Relaxed point defects in TeSe3O (P1)

Each is one defect in a periodic cell, named by the atoms that it adds and removes. Nearby atoms may have rearranged, and its site needn't be the most stable one. Unless it was free, the lattice is the bulk crystal's, which may come from another functional.

Se in place of one O atom (O9Se31Te10, charge -1, atomic moments summing to 0.7 μB), loosely relaxed in r2SCAN+rVV10:
50
Lattice="9.1603 -6.2451 -0.0808 5.6068 2.0391 -9.6838 6.6894 4.0625 9.5556" pbc="T T T"
Se 11.902 -2.177 -9.123
Se 4.592 1.418 -7.283
Se 8.986 1.383 -7.244
Se 14.443 -1.407 -6.495
Se 9.971 -1.439 -6.368
Se 10.701 -3.64 -5.873
Se 15.125 -3.621 -5.92
Se 12.92 -0.863 -4.762
Se 8.445 -0.72 -4.658
Se 14.379 -0.278 -3.036
Se 10 -0.138 -2.952
Se 5.781 0.065 -2.861
Te 10.788 2.472 -2.263
Te 14.47 -2.782 -1.725
Se 7.813 3.269 -1.563
Te 5.886 -2.436 -1.368
O 12.145 -2.407 -1.397
Te 10.359 -2.922 -1.283
O 11.974 3.938 -1.335
O 7.825 -2.082 -1.11
Te 17.482 -0.315 -0.501
Te 8.481 -0.257 -0.406
O 14.43 -1.425 -0.262
Te 12.887 -0.146 -0.297
Te 11.936 5.706 -0.266
O 10.043 -1.395 -0.066
O 19.071 -1.279 -0.091
Te 4.136 0.067 0.015
O 13.802 4.847 -0.021
O 5.769 -1.095 0.074
Se 10.382 1.714 0.155
Se 14.421 1.722 0.393
Se 10.604 -4.423 0.694
Se 5.572 2 0.683
Se 16.286 -0.794 2.03
Se 12.082 -0.788 2.182
Se 7.732 -0.646 2.171
Se 12.504 2.698 3.215
Se 8.258 2.769 3.238
Se 13.174 -3.419 3.383
Se 13.371 0.519 3.594
Se 9.142 0.561 3.563
Se 4.785 0.575 3.822
Se 11.035 3.258 5.037
Se 11.702 -2.764 5.122
Se 6.92 3.316 5.119
Se 13.062 -1.625 6.7
Se 8.403 4.087 6.764
Te 8.558 1.613 8.148
O 10.425 1.905 8.62

O in place of one Te atom (O11Se30Te9, charge -2), loosely relaxed in r2SCAN+rVV10:
50
Lattice="9.1603 -6.2451 -0.0808 5.6068 2.0391 -9.6838 6.6894 4.0625 9.5556" pbc="T T T"
Se 11.962 -2.308 -9.128
Se 9.048 1.379 -7.395
Se 14.487 -1.505 -6.536
Se 10.167 -1.443 -6.344
Se 10.953 -3.68 -5.969
Se 5.948 2.466 -5.98
Se 13.107 -0.945 -4.707
Se 8.659 -0.807 -4.62
Se 14.55 -0.15 -3.029
Se 10.042 0.171 -2.971
Se 5.874 -0.039 -2.858
O 12.391 -2.294 -1.759
O 11.71 3.606 -1.705
Te 14.717 -2.621 -1.605
Te 9.854 3.548 -1.641
Te 10.625 -2.853 -1.452
Te 13.899 3.772 -1.49
Te 6.061 -2.533 -1.389
O 16.572 -2.262 -1.274
O 7.919 -2.261 -1.243
Te 8.643 -0.207 -0.452
Te 17.204 -0.217 -0.381
Te 12.891 -0.05 -0.265
O 18.774 -1.419 -0.226
Te 4.209 0.026 -0.17
O 10.183 -1.4 -0.144
O 14.338 -1.411 -0.105
O 5.766 -1.278 0.051
O 13.49 4.555 0.326
Se 10.149 1.766 0.374
O 12.378 5.567 0.418
Se 11.048 -4.33 0.455
Se 14.434 1.725 0.458
Se 5.93 1.851 0.504
Se 11.426 5.39 1.942
Se 16.367 -0.864 2.108
Se 7.749 -0.746 2.108
Se 11.987 -0.786 2.152
Se 13.233 -3.509 3.221
Se 12.49 2.638 3.241
Se 8.365 2.615 3.339
Se 13.293 0.433 3.62
Se 9.044 0.367 3.683
Se 4.82 0.535 3.728
Se 11.698 -2.935 4.949
Se 11.065 3.234 5.044
Se 6.883 3.244 5.099
Se 13.142 -2.162 6.644
Se 8.116 4.116 6.913
O 10.14 2.086 8.634

O in place of one Te atom (O11Se30Te9, charge -4), loosely relaxed in r2SCAN+rVV10:
50
Lattice="9.1603 -6.2451 -0.0808 5.6068 2.0391 -9.6838 6.6894 4.0625 9.5556" pbc="T T T"
Se 11.897 -2.321 -9.115
Se 5.14 1.217 -7.493
Se 9.059 1.285 -7.332
Se 14.453 -1.56 -6.415
Se 10.273 -1.529 -6.439
Se 11.06 -3.741 -5.997
Se 6.21 2.59 -5.839
Se 8.727 -0.94 -4.696
Se 13.02 -0.902 -4.621
Se 5.728 -0.097 -2.961
Se 14.491 -0.075 -2.99
Se 10.083 -0.04 -2.998
Te 10.471 -2.633 -1.613
Te 5.866 -2.496 -1.58
Te 14.667 -2.506 -1.54
O 12.292 -2.272 -1.548
Te 9.96 3.489 -1.501
O 11.795 3.574 -1.477
O 16.518 -2.335 -1.237
O 7.858 -2.093 -1.214
Te 8.399 -0.29 -0.426
Te 17.262 -0.227 -0.299
O 5.522 -1.403 -0.073
O 10.048 -1.384 -0.143
O 14.336 -1.284 -0.056
Te 3.815 0.164 -0.117
O 2.215 -1.392 -0.019
Te 12.791 0.047 -0.012
O 9.634 4.77 -0.033
O 9.362 -5.229 0.264
Se 10.782 -4.343 0.467
Se 10.079 1.655 0.489
Se 5.588 1.942 0.574
Se 14.314 1.85 0.686
Se 7.484 -0.847 2.037
Se 16.344 -0.866 2.149
Se 12.197 -0.758 2.56
Se 12.25 3.253 3.095
Se 13.094 -3.508 3.201
Se 8.294 2.541 3.203
Se 8.879 0.256 3.532
Se 4.771 0.505 3.786
Se 13.528 0.417 3.978
Se 6.856 3.113 5.024
Se 10.801 3.371 4.975
Se 11.712 -2.984 5.075
Se 13.238 -2.242 6.693
Se 8.19 3.892 6.774
O 10.482 1.253 7.672
Te 8.623 1.513 8.081

O in place of one Se atom (O11Se29Te10, charge +2), loosely relaxed in r2SCAN+rVV10:
50
Lattice="9.1603 -6.2451 -0.0808 5.6068 2.0391 -9.6838 6.6894 4.0625 9.5556" pbc="T T T"
Se 12.053 -2.408 -9.233
Se 4.815 1.233 -7.289
Se 9.096 1.364 -7.329
Se 10.37 -1.553 -6.32
Se 14.388 -1.575 -6.241
Se 6.052 2.47 -5.774
Se 12.83 -0.921 -4.567
Se 8.835 -0.83 -4.65
Se 6.033 -0.226 -3.129
Se 10.202 -0.068 -2.887
Se 14.267 -0.016 -2.843
Te 14.726 -2.663 -1.542
Te 6.128 -2.466 -1.509
Te 10.407 -2.511 -1.459
O 16.568 -2.342 -1.471
Te 9.969 3.283 -1.326
O 12.253 -2.209 -1.161
O 11.768 3.72 -1.247
O 7.983 -2.143 -1.11
Te 17.307 -0.185 -0.727
Te 12.946 -0.125 -0.381
O 18.705 -1.473 -0.185
Te 8.471 -0.151 -0.152
O 14.409 -1.389 -0.072
Te 4.226 0.003 -0.11
O 13.881 4.808 -0.083
O 10.088 -1.264 0.02
O 5.816 -1.202 -0.041
Se 14.62 1.764 0.237
Se 10.65 -4.35 0.613
Se 5.784 1.904 0.61
Se 10.04 1.781 0.755
O 12.592 -0.52 1.694
Se 15.838 -0.675 2.241
Se 7.662 -0.763 2.3
Se 13.057 2.477 2.856
Se 13.506 0.063 3.048
Se 12.839 -3.346 3.351
Se 8.126 2.707 3.372
Se 9.021 0.522 3.672
Se 4.64 0.752 3.759
Se 17.193 0.221 3.859
Se 11.62 2.657 4.733
Se 11.317 -2.784 5.028
Se 6.747 3.189 5.197
Se 12.872 -1.839 6.68
Se 8.276 4.074 6.732
Te 8.601 1.635 8.021
O 10.453 1.966 8.276
Te 6.719 4.033 9.521

O in place of one Se atom (O11Se29Te10, charge +4), loosely relaxed in r2SCAN+rVV10:
50
Lattice="9.1603 -6.2451 -0.0808 5.6068 2.0391 -9.6838 6.6894 4.0625 9.5556" pbc="T T T"
Se 11.988 -2.276 -8.99
Se 9.014 1.296 -7.667
Se 4.764 1.381 -7.248
Se 10.208 -1.465 -6.247
Se 14.333 -1.412 -6.031
Se 10.909 -3.696 -5.859
Se 15.164 -3.632 -5.819
Se 8.715 -0.974 -4.507
Se 12.743 -0.902 -4.37
Se 5.828 -0.268 -3.198
Se 10.08 -0.004 -2.815
Se 14.135 0.11 -2.695
Te 14.737 -2.577 -1.489
Te 9.851 3.652 -1.481
Te 6.18 -2.706 -1.415
O 16.562 -2.164 -1.368
Te 10.387 -2.557 -1.328
O 7.987 -2.298 -1.274
O 11.687 3.95 -1.199
O 12.232 -2.174 -1.019
Te 4.189 -0.16 -0.48
Te 17.107 -0.092 -0.259
Te 8.539 0.012 -0.277
Te 12.87 -0.18 -0.242
Te 9.102 -6.169 -0.072
O 5.773 -1.274 -0.145
O 18.67 -1.304 -0.118
O 13.776 4.91 -0.066
O 14.394 -1.394 0.053
O 9.989 -1.283 0.103
Se 5.88 1.764 0.372
Se 14.47 1.834 0.368
Se 10.04 1.852 0.576
Se 10.62 -4.3 0.693
O 12.573 -0.553 1.93
Se 16.23 -0.773 2.234
Se 7.525 -0.667 2.278
Se 12.992 2.573 2.702
Se 13.389 -3.549 2.983
Se 13.319 0.306 3.221
Se 8.388 2.698 3.28
Se 4.839 0.418 3.389
Se 8.918 0.42 3.726
Se 11.635 2.396 4.742
Se 12.041 -3.378 4.891
Se 6.835 3.132 5.024
Se 13.278 -2.257 6.505
Se 8.159 4.075 6.708
Te 8.381 1.684 8.057
O 10.28 1.988 8.307

O in place of one Se atom (O11Se29Te10, charge -2), relaxed in r2SCAN+rVV10:
50
Lattice="9.1603 -6.2451 -0.0808 5.6068 2.0391 -9.6838 6.6894 4.0625 9.5556" pbc="T T T"
Se 11.966 -2.346 -9.173
Se 9.007 1.34 -7.373
Se 5.163 1.324 -7.297
Se 10.258 -1.519 -6.377
Se 11.029 -3.76 -6.098
Se 14.329 -2.118 -5.587
Se 8.708 -0.917 -4.656
Se 12.804 -0.603 -4.627
O 14.596 -3.08 -4.108
Se 5.93 -0.133 -2.976
Se 14.378 0.094 -2.999
Se 10.002 -0.017 -2.911
Te 14.707 -2.484 -2.047
O 16.54 -2.251 -1.776
Te 6.074 -2.519 -1.611
Te 10.398 -2.534 -1.575
Te 9.838 3.646 -1.645
O 12.233 -2.168 -1.411
O 11.666 3.875 -1.27
O 7.918 -2.263 -1.249
Te 17.099 -0.109 -0.362
O 14.469 -1.334 -0.264
Te 12.954 -0.136 -0.278
O 18.565 -1.436 -0.216
Te 8.472 -0.125 -0.163
O 13.938 4.795 -0.194
O 5.707 -1.388 -0.056
O 10.071 -1.329 -0.079
Te 4.289 0.036 -0.112
Te 12.305 5.968 -0.047
Se 10.774 -4.33 0.432
Se 14.465 1.812 0.435
Se 5.874 1.788 0.531
Se 9.993 1.816 0.455
Se 12.077 -0.826 2.15
Se 16.274 -0.844 2.066
Se 7.885 -1.001 2.304
Se 12.649 2.644 3.092
Se 13.242 -3.562 3.156
Se 8.28 2.573 3.174
Se 9.137 0.42 3.66
Se 13.351 0.403 3.655
Se 4.832 0.463 3.703
Se 11.781 -3.003 4.919
Se 11.174 3.239 4.853
Se 6.821 3.196 4.961
Se 13.236 -2.187 6.594
Se 8.29 3.951 6.615
Te 8.533 1.536 7.961
O 10.387 1.67 7.979

O in place of one Se atom (O11Se29Te10, charge -4), loosely relaxed in r2SCAN+rVV10:
50
Lattice="9.1603 -6.2451 -0.0808 5.6068 2.0391 -9.6838 6.6894 4.0625 9.5556" pbc="T T T"
Se 11.96 -2.4 -9.124
Se 8.912 1.804 -6.921
Se 5.89 1.662 -6.672
Se 10.036 -1.336 -6.529
Se 10.941 -3.522 -6.156
Se 12.712 -0.301 -4.789
Se 8.541 -1.027 -4.698
Se 7.176 1.902 -4.668
O 15.451 -2.942 -4.048
Se 14.427 -0.035 -3.216
Se 5.835 -0.372 -2.986
Se 9.918 -0.151 -3.043
Te 14.738 -2.552 -2.118
Te 9.767 3.621 -1.781
Te 5.948 -2.646 -1.568
Te 10.186 -2.56 -1.571
O 16.495 -2.197 -1.55
O 11.606 3.768 -1.557
O 7.8 -2.436 -1.407
O 12.06 -2.204 -1.41
Te 12.751 -0.21 -0.558
O 14.318 -1.316 -0.414
Te 17.067 -0.147 -0.406
O 18.592 -1.398 -0.336
O 9.891 -1.283 -0.153
Te 21.219 -0.089 -0.181
Te 8.243 -0.019 -0.086
O 13.655 4.859 -0.146
O 5.689 -1.42 -0.018
Te 4.191 -0.107 -0.03
Se 5.857 1.789 0.297
Se 14.238 1.763 0.296
Se 9.83 1.901 0.298
Se 10.401 -4.235 0.552
Se 11.786 -0.789 1.845
Se 16.296 -0.816 2.088
Se 8.057 -1.36 2.848
Se 13.608 -3.284 3.009
Se 12.507 2.682 3.057
Se 8.265 2.565 3.2
Se 13.112 0.361 3.371
Se 5.261 0.774 3.592
Se 9.144 0.475 3.892
Se 12.01 -2.935 4.708
Se 11.001 3.093 4.869
Se 6.969 3.454 5.034
Se 13.218 -2.058 6.527
Se 8.553 4.08 6.619
Te 8.403 1.638 8.046
O 10.255 1.818 8.386

O in place of one Se atom (O11Se29Te10, charge +1, atomic moments summing to 0.7 μB), relaxed in r2SCAN+rVV10:
50
Lattice="9.1603 -6.2451 -0.0808 5.6068 2.0391 -9.6838 6.6894 4.0625 9.5556" pbc="T T T"
Se 12.041 -2.321 -9.127
Se 9.04 1.341 -7.395
Se 4.808 1.319 -7.287
Se 10.285 -1.49 -6.405
Se 14.434 -1.494 -6.278
Se 10.913 -3.728 -5.928
Se 6.081 2.544 -5.799
Se 8.783 -1.004 -4.629
Se 12.921 -0.915 -4.552
Se 5.942 -0.202 -3.021
Se 10.151 -0.109 -2.937
Se 14.321 -0.055 -2.831
Te 14.673 -2.58 -1.521
Te 6.145 -2.543 -1.511
Te 10.415 -2.537 -1.505
Te 9.86 3.579 -1.485
O 16.512 -2.256 -1.309
O 11.694 3.87 -1.274
O 7.986 -2.24 -1.221
O 12.251 -2.243 -1.21
Te 17.176 -0.12 -0.361
Te 8.527 -0.093 -0.207
Te 12.872 -0.098 -0.193
Te 4.265 -0.044 -0.163
O 18.663 -1.413 -0.086
O 13.84 4.83 -0.103
O 14.34 -1.385 0.019
O 5.806 -1.286 -0.033
O 10.086 -1.296 -0.024
Se 14.512 1.784 0.371
Se 10.667 -4.338 0.582
Se 10.068 1.802 0.56
Se 5.796 1.856 0.573
O 12.397 -0.467 1.751
Se 7.69 -0.778 2.216
Se 16.264 -0.806 2.151
Se 12.785 2.465 3.052
Se 13.239 0.169 3.191
Se 8.261 2.605 3.248
Se 13.002 -3.404 3.293
Se 9.091 0.403 3.634
Se 4.696 0.64 3.682
Se 11.284 2.901 4.887
Se 6.841 3.184 5.049
Se 11.569 -2.902 5.088
Se 13.123 -2.171 6.728
Se 8.323 4.017 6.666
Te 8.543 1.622 8.027
O 10.393 1.891 8.29
Te 6.699 4.061 9.519

O in place of one Se atom (O11Se29Te10, charge -3, atomic moments summing to 0.6 μB), loosely relaxed in r2SCAN+rVV10:
50
Lattice="9.1603 -6.2451 -0.0808 5.6068 2.0391 -9.6838 6.6894 4.0625 9.5556" pbc="T T T"
Se 12.021 -2.399 -9.096
Se 9.06 1.387 -7.473
Se 10.178 -1.475 -6.545
Se 5.366 1.746 -6.53
Se 10.953 -3.708 -6.133
Se 8.656 -0.95 -4.78
Se 12.717 -0.339 -4.789
Se 6.822 2.183 -4.831
O 15.25 -2.672 -4.054
Se 9.929 -0.043 -3.063
Se 14.328 0.036 -3.13
Se 5.883 -0.367 -2.974
Te 14.699 -2.419 -2.054
Te 9.828 3.638 -1.724
Te 6.057 -2.726 -1.568
Te 10.257 -2.44 -1.634
O 16.496 -2.113 -1.554
O 7.901 -2.559 -1.531
O 11.661 3.817 -1.469
O 12.125 -2.054 -1.434
Te 12.761 -0.103 -0.463
O 14.35 -1.2 -0.35
Te 17.089 -0.147 -0.416
O 18.621 -1.374 -0.3
Te 4.319 -0.119 -0.269
O 9.928 -1.257 -0.157
O 5.789 -1.434 -0.071
O 13.715 4.938 -0.115
Te 9.019 -6.069 -0.042
Te 8.278 0.033 -0.022
Se 10.596 -4.187 0.445
Se 5.919 1.753 0.386
Se 14.27 1.847 0.384
Se 9.876 1.927 0.356
Se 11.864 -0.807 1.923
Se 16.246 -0.85 2.027
Se 8.155 -1.467 2.891
Se 13.417 -3.526 3.034
Se 12.448 2.613 3.118
Se 8.225 2.463 3.208
Se 13.161 0.376 3.46
Se 4.973 0.481 3.539
Se 9.138 0.408 3.933
Se 11.965 -2.993 4.821
Se 10.978 3.077 4.947
Se 6.854 3.283 4.995
Se 13.273 -2.06 6.541
Se 8.378 4.042 6.588
Te 8.414 1.669 8.101
O 10.285 1.896 8.396

O in place of one Se atom (O11Se29Te10, charge -5, atomic moments summing to 0.7 μB), loosely relaxed in r2SCAN+rVV10:
50
Lattice="9.1603 -6.2451 -0.0808 5.6068 2.0391 -9.6838 6.6894 4.0625 9.5556" pbc="T T T"
Se 11.894 -2.383 -9.252
Se 9.238 1.254 -6.673
Se 5.745 1.821 -6.696
Se 10.353 -1.68 -6.457
Se 7.201 2.198 -4.932
Se 12.841 -0.177 -4.77
Se 8.93 -1.595 -4.59
O 5.876 2.627 -3.58
Se 5.955 -0.351 -3.104
Se 14.463 0.039 -3.098
Se 10.074 -0.244 -3.046
Te 14.657 -2.639 -2.024
Te 9.715 3.65 -1.879
Te 5.982 -2.636 -1.783
O 7.836 -2.61 -1.701
O 16.459 -2.216 -1.651
O 11.561 3.83 -1.653
Te 10.197 -2.496 -1.365
O 12.046 -2.133 -0.946
Te 16.982 -0.138 -0.516
O 18.529 -1.372 -0.437
Te 12.813 -0.156 -0.394
O 14.409 -1.202 -0.289
Te 21.075 -0.051 -0.304
O 5.73 -1.405 -0.228
Te 4.155 -0.176 -0.214
O 13.578 4.946 -0.25
Te 8.112 0.142 -0.067
O 9.661 -1.299 0.018
Se 9.837 1.95 0.215
Se 5.79 1.812 0.33
Se 14.316 1.915 0.335
Se 10.29 -4.289 0.65
Se 16.228 -0.884 1.917
Se 12.043 -0.72 2.055
Se 12.443 3.27 2.899
Se 13.289 -3.437 3.048
Se 8.418 -1.385 3.023
Se 8.268 2.566 3.092
Se 17.875 0.098 3.21
Se 13.202 0.689 3.466
Se 9.323 0.618 3.931
Se 5.083 0.743 3.954
Se 11.798 -2.756 4.786
Se 11.013 3.357 4.796
Se 6.872 3.381 4.893
Se 13.216 -1.995 6.488
Se 8.4 4.066 6.506
Te 8.339 1.667 8.011
O 10.209 1.949 8.304

One interstitial Se atom (O10Se31Te10, charge -3, atomic moments summing to 0.6 μB), loosely relaxed in r2SCAN+rVV10:
51
Lattice="9.1605 -6.2425 -0.076 5.6038 2.0415 -9.6879 6.6938 4.06 9.563" pbc="T T T"
Se 12.074 -2.158 -8.964
Se 9.137 1.3 -7.399
Se 14.482 -1.713 -6.372
Se 10.25 -1.444 -6.333
Se 6.042 2.228 -5.939
Se 11.004 -3.654 -5.836
Se 13.149 -1.239 -4.453
Se 8.83 -0.855 -4.547
Se 7.639 2.293 -3.101
Se 5.731 -0.323 -2.977
Se 14.702 -0.286 -2.983
Se 10.348 -0.116 -2.939
Te 9.403 3.667 -1.674
Te 15.007 -2.793 -1.62
Te 6.098 -2.686 -1.552
O 7.95 -2.537 -1.624
Te 10.315 -2.502 -1.41
Te 13.967 3.576 -1.424
O 12.202 -2.204 -1.056
O 12.013 4.006 -1.122
O 16.731 -2.146 -0.878
Te 12.891 -0.334 -0.367
O 18.797 -1.103 -0.274
Te 4.211 -0.282 -0.248
O 5.903 -1.316 -0.117
Te 17.211 0.047 -0.11
O 14.469 -1.361 -0.024
O 9.904 -1.293 0.011
O 1.668 -1.066 0.05
Te 8.297 0.104 -0.022
Se 9.893 1.956 0.437
Se 6.01 1.751 0.534
Se 14.311 1.839 0.528
Se 10.584 -4.342 0.559
Se 11.795 -0.742 2.021
Se 11.333 5.3 2.056
Se 16.413 -0.853 2.251
Se 7.61 -1.119 2.689
Se 13.15 -3.431 3.099
Se 12.486 2.569 3.168
Se 8.181 2.467 3.34
Se 13.195 0.345 3.535
Se 4.837 0.625 3.642
Se 8.899 0.293 3.993
Se 11.574 -2.797 4.764
Se 10.92 3.011 4.931
Se 6.79 3.309 5.082
Se 12.885 -2.04 6.558
Se 8.31 4.083 6.701
O 10.376 1.917 8.612
Te 6.623 3.942 9.347

O in place of one Te atom (O11Se30Te9, charge -1, atomic moments summing to 0.7 μB), loosely relaxed in r2SCAN+rVV10:
50
Lattice="9.1605 -6.2425 -0.076 5.6038 2.0415 -9.6879 6.6938 4.06 9.563" pbc="T T T"
Se 11.821 -2.217 -9.129
O 14.825 -3.581 -8.984
Se 8.871 1.195 -7.358
Se 5.071 1.737 -7.446
Se 10.156 -1.508 -6.434
Se 14.429 -1.242 -6.409
Se 11.008 -3.701 -6.026
Se 15.227 -3.43 -5.757
Se 8.741 -0.98 -4.59
Se 12.861 -0.794 -4.641
Se 5.929 -0.047 -2.96
Se 14.296 0.056 -2.99
Se 10.193 -0.215 -2.904
Te 6.081 -2.495 -1.589
O 16.693 -2.413 -1.502
Te 9.967 3.623 -1.514
Te 14.887 -2.907 -1.435
Te 10.314 -2.625 -1.431
O 11.852 3.756 -1.258
O 7.906 -2.174 -1.209
O 12.161 -2.491 -1.086
Te 12.928 -0.259 -0.443
Te 3.787 -0.545 -0.257
Te 17.224 -0.13 -0.347
Te 8.496 -0.026 -0.211
O 14.466 -1.461 -0.148
O 18.797 -1.367 -0.136
O 5.647 -1.341 -0.078
O 14.134 4.772 -0.13
O 10.02 -1.327 0
Se 14.416 1.688 0.24
Se 5.918 1.75 0.525
Se 10.151 1.786 0.509
Se 10.504 -4.348 0.804
Se 12.022 -0.782 2.093
Se 16.35 -0.829 2.075
Se 7.664 -0.711 2.249
Se 12.705 2.691 3.091
Se 13.154 -3.555 3.182
Se 8.368 2.69 3.193
Se 13.336 0.451 3.545
Se 4.676 0.435 3.674
Se 9.046 0.475 3.688
Se 11.224 3.326 4.839
Se 6.856 3.281 4.937
Se 11.812 -2.936 5.044
Se 13.355 -2.214 6.664
Se 8.175 4.076 6.706
Te 8.256 1.648 8.007
O 10.39 1.907 8.127
